Relaxed structures from a DFT study of Ag at the (10-12)[1-210] symmetric tilt grain boundary in hcp Ru

They can include metastable forms and reference structures, such as a clean host or a free molecule. Learned potentials proposed many of the starting structures, and made any amorphous part.

A bicrystal and its third vector (AgRu127), relaxed in r2SCAN:
128
Lattice="5.4082 6.3328 0 -5.4082 6.3328 0 0 0 25.4255" pbc="T T T"
Ru 0.002 1.254 0
Ru -2.703 3.845 0
Ru 0.001 3.846 0
Ru 2.705 3.847 0
Ru -2.703 7.591 0
Ru 0 7.587 0
Ru 2.705 7.586 0
Ru 0.001 10.179 0
Ru -4.055 5.696 1.309
Ru -1.352 5.696 1.309
Ru 1.352 5.696 1.309
Ru 4.058 5.696 1.309
Ru -1.35 2.964 1.951
Ru 1.354 2.964 1.952
Ru -1.352 9.297 1.952
Ru 1.352 9.296 1.951
Ru 0.001 0.967 2.922
Ru -2.703 7.297 2.927
Ru 0.001 7.299 2.922
Ru 2.705 7.302 2.919
Ru -2.703 4.721 3.442
Ru 0.001 4.72 3.442
Ru 2.705 4.72 3.443
Ru 0.001 11.053 3.442
Ru -1.353 2.735 4.527
Ru 1.352 2.732 4.534
Ru -1.351 9.065 4.534
Ru 1.354 9.068 4.527
Ru -4.055 6.477 5.024
Ru -1.351 6.477 5.024
Ru 1.353 6.474 5.023
Ru 4.057 6.474 5.023
Ru -2.703 4.456 6.081
Ru 0 4.463 6.073
Ru 2.705 4.459 6.074
Ru 0.003 10.796 6.073
Ru 0 1.859 6.625
Ru -2.703 8.193 6.623
Ru 0.001 8.192 6.625
Ru 2.705 8.196 6.621
Ru -4.056 6.182 7.672
Ru -1.351 6.182 7.672
Ru 1.351 6.188 7.659
Ru 4.059 6.187 7.659
Ru -1.351 3.593 8.166
Ru 1.354 3.594 8.159
Ru -1.351 9.927 8.159
Ru 1.354 9.926 8.166
Ru 0.011 1.603 9.259
Ru -2.703 7.929 9.255
Ru -0.009 7.936 9.258
Ru 2.705 7.926 9.252
Ru 2.705 5.367 9.737
Ru -2.703 5.348 9.785
Ru 0.008 5.355 9.784
Ru -0.007 11.687 9.784
Ru 1.352 3.341 10.737
Ru -1.352 9.674 10.737
Ru -1.347 3.365 10.755
Ru 1.348 9.698 10.754
Ru 1.332 7.035 11.34
Ru 4.078 7.035 11.34
Ru -4.063 6.955 11.397
Ru -1.343 6.955 11.397
Ru 0.01 2.49 12.713
Ag 2.705 5.049 12.712
Ru -2.703 5.083 12.712
Ru -0.033 5.067 12.709
Ru -2.703 8.769 12.713
Ru -0.008 8.823 12.713
Ru 2.705 8.818 12.713
Ru 0.035 11.4 12.709
Ru -4.065 6.954 14.027
Ru -1.343 6.954 14.027
Ru 1.331 7.033 14.085
Ru 4.079 7.033 14.085
Ru 1.354 3.342 14.689
Ru -1.346 3.366 14.671
Ru -1.351 9.675 14.689
Ru 1.349 9.699 14.671
Ru -2.703 5.348 15.642
Ru 0.008 5.355 15.644
Ru -0.006 11.688 15.644
Ru 2.705 5.367 15.691
Ru 0.011 1.604 16.166
Ru -2.703 7.931 16.169
Ru -0.009 7.936 16.165
Ru 2.705 7.927 16.172
Ru -1.352 3.593 17.26
Ru 1.353 3.595 17.267
Ru -1.352 9.927 17.267
Ru 1.353 9.925 17.26
Ru -4.056 6.184 17.754
Ru -1.35 6.184 17.754
Ru 1.351 6.189 17.767
Ru 4.059 6.19 17.767
Ru 0.001 1.859 18.801
Ru -2.703 8.193 18.803
Ru 0.002 8.192 18.801
Ru 2.705 8.196 18.805
Ru -2.703 4.457 19.343
Ru -0.001 4.463 19.351
Ru 2.705 4.46 19.35
Ru 0.003 10.797 19.351
Ru -4.055 6.476 20.401
Ru -1.351 6.476 20.401
Ru 1.353 6.473 20.403
Ru 4.057 6.473 20.403
Ru -1.352 2.736 20.898
Ru 1.353 2.732 20.891
Ru -1.35 9.065 20.891
Ru 1.355 9.068 20.898
Ru -2.703 4.721 21.984
Ru 0.001 4.721 21.984
Ru 2.705 4.72 21.984
Ru 0.001 11.054 21.984
Ru 0.001 0.967 22.501
Ru -2.703 7.298 22.497
Ru 0.001 7.3 22.501
Ru 2.705 7.302 22.505
Ru -1.35 2.964 23.474
Ru 1.354 2.964 23.474
Ru -1.352 9.297 23.474
Ru 1.352 9.296 23.474
Ru -4.055 5.696 24.117
Ru -1.352 5.696 24.117
Ru 1.352 5.696 24.117
Ru 4.058 5.696 24.117

A bicrystal and its third vector (Ru128), relaxed in r2SCAN:
128
Lattice="5.4082 6.3328 0 -5.4082 6.3328 0 0 0 25.3844" pbc="T T T"
Ru 0 1.26 0
Ru -2.704 3.852 0
Ru 0 3.852 0
Ru 2.704 3.852 0
Ru -2.704 7.593 0
Ru 0 7.593 0
Ru 2.704 7.593 0
Ru 0 10.184 0
Ru -4.056 5.7 1.309
Ru -1.352 5.7 1.309
Ru 1.352 5.7 1.309
Ru 4.056 5.7 1.309
Ru -1.352 2.967 1.951
Ru 1.352 2.967 1.951
Ru -1.352 9.3 1.951
Ru 1.352 9.3 1.951
Ru 0 0.973 2.922
Ru -2.704 7.305 2.922
Ru 0 7.305 2.922
Ru 2.704 7.305 2.922
Ru -2.704 4.726 3.44
Ru 0 4.726 3.44
Ru 2.704 4.726 3.44
Ru 0 11.059 3.44
Ru -1.352 2.737 4.531
Ru 1.352 2.737 4.531
Ru -1.352 9.07 4.531
Ru 1.352 9.07 4.531
Ru -4.056 6.477 5.025
Ru -1.352 6.477 5.025
Ru 1.352 6.477 5.025
Ru 4.056 6.477 5.025
Ru -2.704 4.466 6.075
Ru 0 4.466 6.075
Ru 2.704 4.466 6.075
Ru 0 10.799 6.075
Ru 0 1.867 6.617
Ru -2.704 8.199 6.617
Ru 0 8.199 6.617
Ru 2.704 8.199 6.617
Ru -4.056 6.189 7.667
Ru -1.352 6.189 7.667
Ru 1.352 6.189 7.667
Ru 4.056 6.189 7.667
Ru -1.352 3.596 8.161
Ru 1.352 3.596 8.161
Ru -1.352 9.929 8.161
Ru 1.352 9.929 8.161
Ru 0 1.607 9.252
Ru -2.704 7.94 9.252
Ru 0 7.94 9.252
Ru 2.704 7.94 9.252
Ru -2.704 5.36 9.77
Ru 0 5.36 9.77
Ru 2.704 5.36 9.77
Ru 0 11.693 9.77
Ru -1.352 3.366 10.741
Ru 1.352 3.366 10.741
Ru -1.352 9.698 10.741
Ru 1.352 9.698 10.741
Ru -4.056 6.966 11.383
Ru -1.352 6.966 11.383
Ru 1.352 6.966 11.383
Ru 4.056 6.966 11.383
Ru 0 2.481 12.692
Ru -2.704 5.073 12.692
Ru 0 5.073 12.692
Ru 2.704 5.073 12.692
Ru -2.704 8.814 12.692
Ru 0 8.814 12.692
Ru 2.704 8.814 12.692
Ru 0 11.406 12.692
Ru -4.056 6.966 14.001
Ru -1.352 6.966 14.001
Ru 1.352 6.966 14.001
Ru 4.056 6.966 14.001
Ru -1.352 3.366 14.644
Ru 1.352 3.366 14.644
Ru -1.352 9.698 14.644
Ru 1.352 9.698 14.644
Ru -2.704 5.36 15.614
Ru 0 5.36 15.614
Ru 2.704 5.36 15.614
Ru 0 11.693 15.614
Ru 0 1.607 16.133
Ru -2.704 7.94 16.133
Ru 0 7.94 16.133
Ru 2.704 7.94 16.133
Ru -1.352 3.596 17.223
Ru 1.352 3.596 17.223
Ru -1.352 9.929 17.223
Ru 1.352 9.929 17.223
Ru -4.056 6.189 17.717
Ru -1.352 6.189 17.717
Ru 1.352 6.189 17.717
Ru 4.056 6.189 17.717
Ru 0 1.867 18.767
Ru -2.704 8.199 18.767
Ru 0 8.199 18.767
Ru 2.704 8.199 18.767
Ru -2.704 4.466 19.31
Ru 0 4.466 19.31
Ru 2.704 4.466 19.31
Ru 0 10.799 19.31
Ru -4.056 6.477 20.359
Ru -1.352 6.477 20.359
Ru 1.352 6.477 20.359
Ru 4.056 6.477 20.359
Ru -1.352 2.737 20.854
Ru 1.352 2.737 20.854
Ru -1.352 9.07 20.854
Ru 1.352 9.07 20.854
Ru -2.704 4.726 21.944
Ru 0 4.726 21.944
Ru 2.704 4.726 21.944
Ru 0 11.059 21.944
Ru 0 0.973 22.463
Ru -2.704 7.305 22.463
Ru 0 7.305 22.463
Ru 2.704 7.305 22.463
Ru -1.352 2.967 23.433
Ru 1.352 2.967 23.433
Ru -1.352 9.3 23.433
Ru 1.352 9.3 23.433
Ru -4.056 5.7 24.075
Ru -1.352 5.7 24.075
Ru 1.352 5.7 24.075
Ru 4.056 5.7 24.075

A bicrystal and its third vector (AgRu63), relaxed in r2SCAN:
64
Lattice="5.4082 0 0 2.7041 6.3328 0 0 0.0001 25.4764" pbc="T T T"
Ru 2.706 1.256 0
Ru 5.41 1.262 0
Ru 2.706 3.847 0
Ru 5.41 3.849 0
Ru 4.058 5.701 1.308
Ru 6.762 5.701 1.308
Ru 1.353 2.969 1.953
Ru 4.059 2.969 1.953
Ru 2.706 0.97 2.922
Ru 5.41 0.967 2.927
Ru 2.706 4.724 3.444
Ru 5.41 4.722 3.449
Ru 1.353 2.737 4.531
Ru 4.059 2.737 4.531
Ru 1.352 0.148 5.023
Ru 4.06 0.148 5.023
Ru 2.706 4.458 6.082
Ru 5.41 4.468 6.075
Ru 2.706 1.865 6.625
Ru 5.41 1.859 6.637
Ru 4.053 6.189 7.665
Ru 6.767 6.189 7.665
Ru 4.056 3.601 8.163
Ru 6.764 3.6 8.163
Ru 2.706 1.605 9.266
Ru 5.41 1.593 9.264
Ru 5.41 5.371 9.742
Ru 2.706 5.345 9.813
Ru 4.054 3.347 10.75
Ru 6.766 3.347 10.75
Ru 1.337 0.699 11.357
Ru 4.075 0.699 11.357
Ru 2.706 2.496 12.739
Ru 5.41 2.463 12.738
Ru 2.706 5.089 12.739
Ag 5.41 5.059 12.739
Ru 1.337 0.7 14.12
Ru 4.075 0.7 14.12
Ru 4.054 3.348 14.727
Ru 6.766 3.348 14.727
Ru 2.706 5.346 15.664
Ru 5.41 5.372 15.735
Ru 2.706 1.606 16.211
Ru 5.41 1.594 16.213
Ru 4.056 3.601 17.314
Ru 6.764 3.601 17.314
Ru 4.053 6.19 17.812
Ru 6.767 6.19 17.812
Ru 5.41 1.859 18.84
Ru 2.706 1.866 18.852
Ru 2.706 4.459 19.395
Ru 5.41 4.469 19.402
Ru 1.352 0.149 20.454
Ru 4.06 0.149 20.454
Ru 1.353 2.738 20.946
Ru 4.059 2.738 20.946
Ru 2.706 4.725 22.033
Ru 5.41 4.723 22.028
Ru 2.706 0.971 22.555
Ru 5.41 0.967 22.55
Ru 1.353 2.97 23.524
Ru 4.059 2.97 23.524
Ru 4.058 5.702 24.169
Ru 6.762 5.702 24.169

A bicrystal and its third vector (Ru64), relaxed in r2SCAN:
64
Lattice="5.4082 0 0 2.7041 6.3328 0 0 0 25.3864" pbc="T T T"
Ru 2.704 1.263 0
Ru 5.408 1.263 0
Ru 2.704 3.852 0
Ru 5.408 3.852 0
Ru 4.056 5.701 1.309
Ru 6.76 5.701 1.309
Ru 1.352 2.968 1.952
Ru 4.056 2.968 1.952
Ru 2.704 0.972 2.921
Ru 5.408 0.972 2.921
Ru 2.704 4.727 3.442
Ru 5.408 4.727 3.442
Ru 1.352 2.736 4.53
Ru 4.056 2.736 4.53
Ru 1.352 0.145 5.026
Ru 4.056 0.145 5.026
Ru 2.704 4.466 6.074
Ru 5.408 4.466 6.074
Ru 2.704 1.867 6.619
Ru 5.408 1.867 6.619
Ru 4.056 6.188 7.667
Ru 6.76 6.188 7.667
Ru 4.056 3.597 8.163
Ru 6.76 3.597 8.163
Ru 2.704 1.606 9.251
Ru 5.408 1.606 9.251
Ru 2.704 5.361 9.772
Ru 5.408 5.361 9.772
Ru 4.056 3.364 10.742
Ru 6.76 3.364 10.742
Ru 1.352 0.631 11.384
Ru 4.056 0.631 11.384
Ru 2.704 2.481 12.693
Ru 5.408 2.481 12.693
Ru 2.704 5.07 12.693
Ru 5.408 5.07 12.693
Ru 1.352 0.631 14.002
Ru 4.056 0.631 14.002
Ru 4.056 3.364 14.645
Ru 6.76 3.364 14.645
Ru 2.704 5.361 15.614
Ru 5.408 5.361 15.614
Ru 2.704 1.606 16.135
Ru 5.408 1.606 16.135
Ru 4.056 3.597 17.223
Ru 6.76 3.597 17.223
Ru 4.056 6.188 17.719
Ru 6.76 6.188 17.719
Ru 2.704 1.867 18.767
Ru 5.408 1.867 18.767
Ru 2.704 4.466 19.312
Ru 5.408 4.466 19.312
Ru 1.352 0.145 20.36
Ru 4.056 0.145 20.36
Ru 1.352 2.736 20.856
Ru 4.056 2.736 20.856
Ru 2.704 4.727 21.944
Ru 5.408 4.727 21.944
Ru 2.704 0.972 22.465
Ru 5.408 0.972 22.465
Ru 1.352 2.968 23.435
Ru 4.056 2.968 23.435
Ru 4.056 5.701 24.078
Ru 6.76 5.701 24.078

A bicrystal and its third vector (AgRu31), relaxed in r2SCAN:
32
Lattice="2.7041 0 0 0 6.3328 0 0.0001 0.0002 25.6076" pbc="T T T"
Ru 0 1.259 0.002
Ru 0 3.847 0.001
Ru 1.352 5.706 1.308
Ru 1.352 2.975 1.953
Ru 2.704 0.968 2.928
Ru 2.704 4.722 3.451
Ru 1.352 2.74 4.532
Ru 1.352 0.153 5.021
Ru 2.704 4.463 6.084
Ru 2.704 1.859 6.639
Ru 1.352 6.189 7.665
Ru 1.352 3.605 8.163
Ru 2.704 1.6 9.265
Ru 2.704 5.356 9.789
Ru 1.352 3.328 10.765
Ru 1.352 0.761 11.308
Ru 0 2.429 12.805
Ag 2.703 5.077 12.804
Ru 1.352 0.761 14.301
Ru 1.352 3.329 14.844
Ru 0 5.356 15.821
Ru 0 1.6 16.344
Ru 1.352 3.606 17.446
Ru 1.352 6.19 17.945
Ru 0 1.859 18.97
Ru 0 4.464 19.525
Ru 1.352 0.155 20.589
Ru 1.352 2.741 21.077
Ru 0 4.722 22.158
Ru 0 0.968 22.682
Ru 1.352 2.973 23.656
Ru 1.352 5.708 24.302

A bicrystal and its third vector (Ru32), relaxed in r2SCAN:
{"group": "Pmma", "cell": {"a": 25.387, "b": 2.704, "c": 6.333}, "sites": [["Ru", "2e", 0.25, 0, 0.3919], ["Ru", "2e", 0.25, 0, 0.8008], ["Ru", "4i", 0.0107, 0, 0.2949], ["Ru", "4i", 0.1144, 0, 0.2536], ["Ru", "4i", 0.1349, 0, 0.8466], ["Ru", "4j", 0.052, 0.5, 0.9771], ["Ru", "4j", 0.0715, 0.5, 0.568], ["Ru", "4j", 0.1731, 0.5, 0.5313], ["Ru", "4j", 0.1984, 0.5, 0.0998]]}
